Relaxed surfaces of Be6F12BCl3 (R-3m)

Miller indices refer to the conventional cell with roughly a = 13.1 Å, c = 14.2 Å. A slab's termination, or an adsorbate's site, needn't be the most stable one. Unless it was free, the lattice is the bulk crystal's, which may come from another functional.

A (10-11) slab (4 B, 24 Be, 12 Cl and 48 F atoms), relaxed in r2SCAN with the first 50 atoms held:
88
Lattice="8.9294 0 0 -0.7631 8.8967 0 0 0 31.5687" pbc="T T F"
F 6.649 4.469 11.106
F 3.885 7.007 11.106
F 4.936 0.602 11.355
F 0.178 4.97 11.355
F 7.394 1.102 11.605
F 0.466 7.461 11.605
Be 6.01 1.199 12.3
F 4.471 4.871 12.308
Be 0.681 6.09 12.3
Be 5.85 4.185 12.406
Be 3.67 6.186 12.406
F 5.663 2.669 12.597
F 2.175 5.871 12.597
F 6.053 0.398 13.619
F 6.64 4.758 13.61
F -0.12 6.064 13.619
F 4.173 7.022 13.61
Cl 2.656 0.666 13.913
Cl 0.436 2.703 13.913
F 6.631 7.224 14.131
Be 7.43 5.903 14.293
Be 5.247 7.907 14.293
B 1.169 1.274 14.581
Cl 3.915 4.265 15.628
F 7.617 5.571 15.784
F 4.9 8.065 15.784
Cl 0.436 0.475 15.941
B 3.182 3.466 16.988
Be 7.271 5.729 17.276
Be 5.087 7.734 17.276
F 5.886 6.413 17.437
Cl 3.915 2.037 17.656
Cl 1.695 4.074 17.656
F 7.228 4.342 17.95
F 3.708 7.572 17.95
F 8.344 6.614 17.959
F 5.877 8.879 17.959
F 7.617 2.071 18.972
F 1.412 7.766 18.972
Be 7.43 0.555 19.163
Be -0.082 7.45 19.163
Be 7.271 3.541 19.268
Be 2.907 7.547 19.268
F 8.046 8.766 19.26
F 5.886 3.638 19.964
F 3.122 6.176 19.964
F 8.344 4.138 20.213
F 3.41 8.667 20.213
F 6.631 0.271 20.463
F -0.297 6.63 20.463
F -0.272 6.358 6.89
Cl 2.452 1.724 7.349
Cl 5.154 2.857 8.07
Be 8.174 6.522 8.214
F 6.639 7.202 8.271
B 3.436 2.734 8.356
Be 5.98 8.397 8.759
F 7.52 0.708 9.133
F 7.982 5.23 9.103
F 0.048 7.557 9.133
F 4.537 8.384 9.124
Cl 2.729 3.62 9.679
F 8.342 2.915 10.083
F 2.179 8.581 10.087
Be 0.659 8.301 10.307
Be 8.261 1.422 10.353
Be 8.026 4.413 10.379
Be 3.647 8.373 10.434
F 0.709 0.772 10.515
F 3.642 3.968 21.053
Be -0.059 5.264 21.135
Be 5.254 0.327 21.19
Be 5.019 3.318 21.215
Be 2.928 5.336 21.262
F 4.938 1.825 21.486
F 1.409 5.055 21.481
Cl 1.622 1.12 21.89
F 5.76 4.032 22.436
F 7.98 5.253 22.445
F 3.54 6.079 22.436
F 4.536 8.407 22.466
Be 6.537 5.24 22.809
B 0.915 2.007 23.212
F 5.878 6.435 23.298
Be 4.343 7.115 23.354
Cl 8.126 1.883 23.499
Cl 1.898 3.016 24.22
F 3.86 7.279 24.678

A (10-11) slab (4 B, 24 Be, 12 Cl and 48 F atoms), relaxed in r2SCAN with the first 46 atoms held:
88
Lattice="8.9294 0 0 -0.7631 8.8967 0 0 0 31.2556" pbc="T T F"
F 5.699 1.433 11.199
F 0.941 5.801 11.199
F 8.157 1.933 11.448
F 1.229 8.293 11.448
Be 6.773 2.03 12.144
Be 1.444 6.922 12.144
Be 6.613 5.016 12.249
F 5.234 5.703 12.152
Be 4.433 7.018 12.249
F 6.426 3.5 12.44
F 2.939 6.702 12.44
F 6.816 1.23 13.462
F 7.403 5.589 13.453
F 0.643 6.896 13.462
F 4.936 7.854 13.453
Cl 3.419 1.497 13.756
Cl 1.199 3.534 13.756
F 7.394 8.055 13.975
Be 8.193 6.735 14.136
Be 6.01 8.739 14.136
B 1.932 2.105 14.424
Cl 4.678 5.096 15.471
F 6.426 0 15.628
F -0.549 6.403 15.628
Cl 1.199 1.307 15.784
B 3.945 4.297 16.832
Be 8.034 6.561 17.119
Be 5.85 8.565 17.119
F 6.649 7.244 17.281
Cl 4.678 2.868 17.5
Cl 2.458 4.906 17.5
F 7.403 0.813 17.802
F 7.991 5.173 17.793
F 0.178 7.446 17.802
F 4.471 8.404 17.793
F 8.38 2.902 18.815
F 2.175 8.598 18.815
Be 8.193 1.386 19.006
Be 0.681 8.282 19.006
F 0.643 0.7 19.104
Be 8.034 4.372 19.112
Be 3.67 8.378 19.112
F 6.649 4.469 19.807
F 3.885 7.007 19.807
F 4.936 0.602 20.057
F 0.178 4.97 20.057
F 7.109 1.109 6.738
Cl 2.536 3.189 7.4
Be 7.327 0.629 8.056
B 3.717 4.233 8.125
F 7.392 8.069 8.096
Cl 5.311 3.647 8.49
Cl 3.305 5.895 8.483
Be -0.302 7.504 8.599
F 6.068 0.306 8.954
F 8.284 1.527 8.975
F -0.207 6.067 8.965
F 0.846 8.37 8.974
F 3.724 0.503 9.928
F 0.191 3.733 9.93
Be 0.046 2.198 10.15
Be 2.242 0.284 10.196
Be 5.245 0.307 10.227
Be -0.132 5.18 10.274
F 1.47 1.598 10.353
F 7.417 5.305 10.953
F 4.653 7.839 10.96
F 7.389 1.097 20.302
F 0.461 7.46 20.295
F 4.407 4.804 20.903
Be 6.009 1.223 20.981
Be 0.632 6.095 21.029
Be 5.831 4.205 21.106
Be 3.636 6.118 21.059
F 5.686 2.67 21.325
F 2.153 5.899 21.328
F 6.084 0.336 22.291
F 6.522 4.876 22.281
F -0.191 6.097 22.301
F 4.268 6.929 22.281
Be 5.416 7.796 22.657
Cl 2.572 0.507 22.773
Cl 0.566 2.755 22.765
B 2.16 2.169 23.131
Be 7.479 5.773 23.2
F 6.651 7.23 23.16
Cl 3.341 3.214 23.855
F 7.698 5.294 24.518

A (0001) slab (6 B, 36 Be, 18 Cl and 72 F atoms), relaxed in r2SCAN with the first 58 atoms held:
132
Lattice="13.1566 0 0 6.5783 11.3939 0 0 0 27.6226" pbc="T T F"
Cl 6.578 2.059 11.018
B 6.578 3.798 11.031
Cl 5.072 4.668 11.018
Cl 8.085 4.668 11.018
F 11.482 4.696 11.464
F 14.831 4.696 11.464
F 9.808 7.596 11.464
F 16.505 7.596 11.464
F 11.482 10.496 11.464
F 14.831 10.496 11.464
B 0 0 11.897
Cl 13.157 1.739 11.91
Cl 8.085 10.524 11.91
Cl 18.229 10.524 11.91
Be 11.677 5.03 12.965
Be 14.636 5.03 12.965
Be 10.195 7.597 12.965
Be 16.118 7.597 12.965
Be 11.675 10.16 12.965
Be 14.639 10.16 12.965
F 11.28 6.513 13.2
F 15.033 6.513 13.2
F 13.157 9.763 13.2
F 13.157 4.838 13.358
F 10.768 8.975 13.358
F 15.545 8.975 13.358
F 4.734 0 13.811
F 8.422 0 13.811
F 2.367 4.1 13.811
F 10.789 4.1 13.811
F 4.211 7.294 13.811
F 8.945 7.294 13.811
F 4.19 2.419 14.264
F 8.967 2.419 14.264
F 6.578 6.556 14.264
F 6.578 1.631 14.423
F 4.702 4.881 14.423
F 8.455 4.881 14.423
Be 5.096 1.234 14.658
Be 8.06 1.234 14.658
Be 3.617 3.797 14.658
Be 9.54 3.797 14.658
Be 5.098 6.364 14.658
Be 8.058 6.364 14.658
B 0 0 15.725
Cl 1.506 0.87 15.712
Cl 11.65 0.87 15.712
Cl 6.578 9.655 15.712
F 4.904 0.898 16.158
F 8.253 0.898 16.158
F 3.23 3.798 16.158
F 9.927 3.798 16.158
F 4.904 6.698 16.158
F 8.253 6.698 16.158
Cl 11.65 6.726 16.605
Cl 14.663 6.726 16.605
B 13.157 7.596 16.592
Cl 13.157 9.335 16.605
Cl 4.237 3.894 6.596
F 14.403 3.156 6.743
B 5.885 4.086 7.07
Cl 6.923 2.701 7.292
Cl 6.546 5.682 7.362
F 9.013 9.995 7.368
F 10.665 1.437 7.744
F 2.309 1.28 8.146
Be 14.485 2.589 8.057
F 6.628 8.795 8.245
Be 9.217 11.232 8.426
Be 8.162 9.253 8.455
F 13.063 2.051 8.625
F 17.838 10.434 8.555
Be 18.373 9.056 8.667
Be 10.361 0.361 8.833
Be 11.57 2.242 8.821
F 11.219 3.716 9.13
F 8.922 8.076 9.115
F 10.62 11.03 9.111
F 15.523 11.225 9.12
F 14.984 3.657 9.174
F 17.471 7.978 9.157
F 8.056 10.561 9.287
F 10.72 6.206 9.56
F 15.535 6.219 9.563
F 13.134 10.4 9.558
F 13.134 5.335 9.679
F 11.299 8.67 9.732
F 15.12 8.76 9.667
F 10.995 1.239 9.941
Be 14.633 4.939 9.925
Be 11.639 4.988 9.936
Be 11.629 10.177 9.944
Be 14.628 10.228 9.945
Be 10.183 7.611 9.951
Be 16.104 7.591 9.966
Be 5.107 1.165 17.677
Be 8.106 1.217 17.679
Be 3.631 3.803 17.657
Be 9.552 3.783 17.671
Be 8.096 6.406 17.686
Be 5.102 6.455 17.697
F 8.74 10.155 17.682
F 8.436 2.724 17.891
F 6.601 6.059 17.943
F 4.615 2.634 17.955
F 6.601 0.994 18.064
F 4.2 5.175 18.059
F 9.015 5.188 18.063
F 11.679 0.833 18.336
F 4.751 7.737 18.449
F 4.212 0.169 18.503
F 9.115 0.364 18.512
F 10.813 3.317 18.507
F 2.264 3.416 18.466
F 8.516 7.678 18.493
Be 8.165 9.152 18.801
Be 9.374 11.033 18.79
Be 1.362 2.338 18.955
F 6.672 9.343 18.998
F 1.897 0.96 19.067
Be 10.517 0.162 19.197
Be 11.573 2.141 19.167
F 13.107 2.599 19.377
F 17.426 10.114 19.476
Be 5.25 8.805 19.565
F 9.07 9.957 19.879
F 10.722 1.399 20.254
Cl 13.189 5.712 20.261
Cl 12.812 8.693 20.33
B 13.85 7.308 20.552
F 5.331 8.238 20.879
Cl 15.498 7.5 21.027

A (21-31) slab (6 B, 36 Be, 18 Cl and 72 F atoms), relaxed in r2SCAN with the first 46 atoms held:
132
Lattice="8.9294 0 0 -2.2893 19.1357 0 0 0 25.6627" pbc="T T F"
F 3.885 14.296 10.656
F 0.466 14.93 10.888
Cl 1.962 0.531 11.018
F 0.214 3.94 11.349
Be -0.896 11.639 11.259
Be 6.613 6.547 11.671
F 7.403 7.878 11.746
F -0.549 10.198 11.677
Cl 5.441 2.709 11.816
F 6.649 12.047 11.831
F 0.178 12.606 11.82
F 5.289 17.487 11.825
Cl 1.893 17.86 11.961
Be 0.681 14.036 12.139
Be 3.67 14.17 12.188
F 5.234 6.716 12.343
B 0.406 18.709 12.272
F 7.412 5.45 12.425
Be -0.736 8.943 12.548
F 2.175 13.979 12.504
Be -0.133 4.77 12.598
F 4.471 12.959 12.711
F 0.941 5.871 12.794
F 4.173 15.469 12.869
F 0.643 8.38 12.952
Be 5.85 12.396 13.115
Be 5.247 16.569 13.064
F 2.939 7.361 13.159
F 6.631 15.889 13.237
F -0.12 14.624 13.32
B 4.708 2.631 13.391
Be 1.444 7.169 13.474
Be 4.433 7.303 13.523
Cl 3.221 3.479 13.702
F -0.176 3.852 13.838
F 4.936 8.734 13.842
F 7.394 9.293 13.832
Cl -0.327 18.631 13.847
F 6.64 13.462 13.917
F 5.663 11.141 13.986
Be -1.499 14.793 13.992
F 4.9 17.4 14.313
Be 6.01 9.701 14.403
Cl 5.441 1.673 14.645
F 4.648 6.41 14.774
F 1.229 7.044 15.006
Cl 7.292 7.99 5.881
Cl -0.11 5.368 6.183
B 7.948 6.75 7.014
F 3.657 3.109 7.44
F -1.234 18.101 7.515
F 6.793 13.179 7.643
Be 0.74 0.396 7.691
F 6.714 6.107 7.676
F 6.668 15.778 7.684
F 8.243 0.787 7.792
F 1.855 1.347 7.861
Be 6.088 14.436 8.237
F 4.567 14.535 8.279
Cl -0.011 7.468 8.403
F 5.975 1.845 8.469
Be 2.561 2.654 8.476
Be 4.807 2.914 8.541
Be -1.469 16.836 8.462
F 0.138 13.831 8.649
Cl 2.672 11.597 8.655
Cl 5.162 9.901 8.831
F 5.461 4.248 8.862
Be -1.214 13.126 8.919
F -0.09 16.347 8.902
Be 7.281 1.211 9.023
Be 6.645 5.275 8.985
F 2.198 15.25 9.019
F 1.383 3.433 9.098
F 7.967 4.496 9.18
Be 0.702 15.08 9.367
Be 3.688 15.158 9.403
F 3.685 2.379 9.534
B 3.708 10.514 9.548
F -1.014 11.848 9.711
F 6.777 14.218 9.654
F 4.216 16.602 9.695
F 6.62 17.389 9.65
F 8.203 2.144 9.838
F 4.736 19.063 9.847
Be 0.008 3.546 9.867
F 6.365 6.141 10.212
Be 5.203 17.632 10.284
Cl 3.269 10.066 11.175
Cl 1.845 11.273 14.488
Be -0.089 3.708 15.379
F -1.251 15.199 15.451
F 8.13 0.06 15.825
F 0.378 2.277 15.816
Be 5.106 17.793 15.796
F 7.424 3.95 16.013
F 0.897 4.738 15.968
F 7.266 7.122 16.009
F 6.128 9.491 15.952
B 1.406 10.825 16.115
F 1.429 18.961 16.129
Be 1.426 6.181 16.26
Be 4.412 6.259 16.296
F 6.076 16.843 16.483
Be 0.122 0.993 16.639
F 2.916 6.089 16.644
F 3.731 17.906 16.564
Be 6.328 8.213 16.744
Be -1.531 16.065 16.678
F 5.204 4.992 16.761
Cl -0.048 11.439 16.832
F -0.347 17.092 16.8
F 4.976 7.509 17.014
Cl 2.442 9.743 17.008
Be 0.307 18.426 17.122
F 1.428 0.359 17.193
Be 6.583 4.504 17.2
Be 2.553 18.686 17.186
Cl 5.125 13.871 17.26
F 0.547 6.804 17.384
Be 7.956 6.904 17.426
F 5.548 0.857 17.802
F 8.089 1.417 17.871
Be 6.663 1.807 17.972
F 7.375 5.561 17.979
F 7.25 8.16 18.02
F -1.6 15.232 17.987
F 6.348 3.238 18.148
F 1.457 18.23 18.223
B 6.095 14.589 18.648
Cl 5.224 15.972 19.48
Cl 6.752 13.349 19.782

A (10-14) slab (8 B, 48 Be, 24 Cl and 96 F atoms), relaxed in r2SCAN with the first 80 atoms held:
176
Lattice="13.1566 0 0 0 15.9006 0 0 0 26.9949" pbc="T T F"
F 4.904 13.657 10.99
F 8.253 13.657 10.99
F 6.578 7.692 11.129
F 0 4.314 11.2
Be 1.482 3.865 11.307
Be 11.675 3.865 11.307
F 2.389 5.113 11.281
F 10.768 5.113 11.281
F 4.211 6.853 11.344
F 8.945 6.853 11.344
Cl 6.578 0.713 11.436
Cl 1.506 13.552 11.424
Cl 11.65 13.552 11.424
F 4.702 9.339 11.472
F 8.455 9.339 11.472
Be 3.617 10.444 11.568
Be 9.54 10.444 11.568
B 0 14.387 11.669
B 6.578 2.371 11.962
Be 2.962 6.313 12.063
Be 10.195 6.313 12.063
Cl 0 0.144 12.195
Cl 5.072 3.206 12.207
Cl 8.085 3.206 12.207
F 1.876 7.419 12.159
F 11.28 7.419 12.159
F 2.367 9.905 12.287
F 10.789 9.905 12.287
Be 5.096 12.893 12.325
Be 8.06 12.893 12.325
F 4.19 11.645 12.35
F 8.967 11.645 12.35
F 6.578 12.444 12.432
F 0 9.066 12.502
F 1.674 3.101 12.641
F 11.482 3.101 12.641
Be 1.48 8.766 12.821
Be 11.677 8.766 12.821
F 3.349 5.872 13.497
F 9.808 5.872 13.497
F 4.734 13.822 13.497
F 8.422 13.822 13.497
Be 1.48 2.977 14.174
Be 11.677 2.977 14.174
F 1.674 8.642 14.354
F 11.482 8.642 14.354
F 0 2.677 14.493
F 4.19 0.099 14.644
F 8.967 0.099 14.644
F 6.578 15.2 14.563
F 2.367 1.838 14.708
F 10.789 1.838 14.708
Be 5.096 14.751 14.67
Be 8.06 14.751 14.67
F 1.876 4.324 14.836
F 11.28 4.324 14.836
Cl 5.072 8.538 14.788
Cl 8.085 8.538 14.788
Cl 0 11.599 14.8
Be 2.962 5.43 14.932
Be 10.195 5.43 14.932
B 6.578 9.372 15.033
B 0 13.257 15.326
Be 3.617 1.299 15.427
Be 9.54 1.299 15.427
F 4.702 2.404 15.523
F 8.455 2.404 15.523
Cl 6.578 11.03 15.558
Cl 1.506 14.092 15.57
Cl 11.65 14.092 15.57
F 4.211 4.89 15.651
F 8.945 4.89 15.651
F 2.389 6.63 15.714
F 10.768 6.63 15.714
Be 1.482 7.879 15.688
Be 11.675 7.879 15.688
F 0 7.429 15.795
F 6.578 4.052 15.866
F 4.904 13.987 16.005
F 8.253 13.987 16.005
F 2.462 14.482 6.971
F 6.558 8.962 7.4
F 0.047 13.101 7.45
F 1.251 3.155 7.703
Cl 4.293 3.865 7.847
Be 1.587 13.474 7.79
F 4.285 10.307 7.939
Be 11.791 13.203 7.929
F 8.79 10.363 7.959
F 10.909 12.003 8.046
F 10.667 1.172 8.145
Cl 6.866 2.308 8.07
F 2.324 12.134 8.06
B 5.979 3.806 8.219
Cl 0.496 6.025 8.248
F 11.202 14.53 8.21
Be 2.655 15.38 8.339
F 2.332 0.94 8.442
Be 5.437 9.407 8.422
Be 7.648 9.425 8.434
B 13.063 7.589 8.671
Cl 11.343 7.91 8.707
Be 3.613 11.495 8.709
Be 9.52 11.499 8.723
F 8.601 12.74 8.717
Be 1.34 2.202 8.779
Cl 6.826 5.233 8.759
F 4.686 12.603 8.751
Be 10.35 15.741 8.884
F 1.484 14.489 8.961
F 4.046 15.014 8.969
F 13.089 1.462 9.102
Cl 1.008 8.892 9.06
F 8.919 15.214 9.053
F 6.554 14.255 9.171
F 4.918 8.225 9.265
F 8.211 8.247 9.264
F 6.544 10.185 9.297
Be 11.61 1.605 9.391
Be 5.049 13.927 9.468
Be 8.046 13.986 9.491
F 11.287 2.914 10.125
F 3.258 10.963 10.125
F 9.883 10.982 10.126
F 11.041 0.319 10.178
F 1.793 2.853 10.171
Be 5.096 7.993 10.806
Be 8.053 7.995 10.812
Be 5.104 3.748 16.183
Be 8.06 3.751 16.189
F 11.364 8.89 16.824
F 2.116 11.424 16.817
F 3.274 0.761 16.869
F 9.899 0.78 16.869
F 1.87 8.829 16.87
Be 5.11 13.658 17.504
Be 8.107 13.717 17.527
Be 1.547 10.138 17.604
F 6.612 1.558 17.698
F 4.946 3.497 17.731
F 8.238 3.518 17.729
F 6.603 13.389 17.824
Cl 12.148 2.851 17.935
F 0.068 10.281 17.893
F 4.238 12.429 17.942
F 9.111 12.63 18.026
F 11.672 13.155 18.034
Be 2.806 11.902 18.111
Cl 6.33 6.51 18.236
Be 11.817 9.542 18.216
F 8.471 15.041 18.244
Be 3.637 0.244 18.272
Be 9.544 0.248 18.286
Cl 1.813 3.833 18.288
B 0.094 4.154 18.324
F 4.556 14.904 18.278
Be 5.509 2.318 18.561
Be 7.719 2.336 18.572
F 10.825 10.803 18.552
Cl 12.66 5.718 18.747
Be 10.502 12.264 18.656
B 7.177 7.938 18.776
F 1.955 13.114 18.785
Cl 6.29 9.436 18.925
F 2.489 10.571 18.85
F 10.833 15.51 18.935
F 2.247 15.641 18.949
F 4.366 1.38 19.036
F 8.872 1.436 19.056
Cl 8.864 7.878 19.148
Be 1.366 14.441 19.066
Be 11.57 14.17 19.205
F 11.906 8.589 19.292
F 13.11 14.543 19.545
F 6.599 2.781 19.595
F 10.695 13.162 20.024
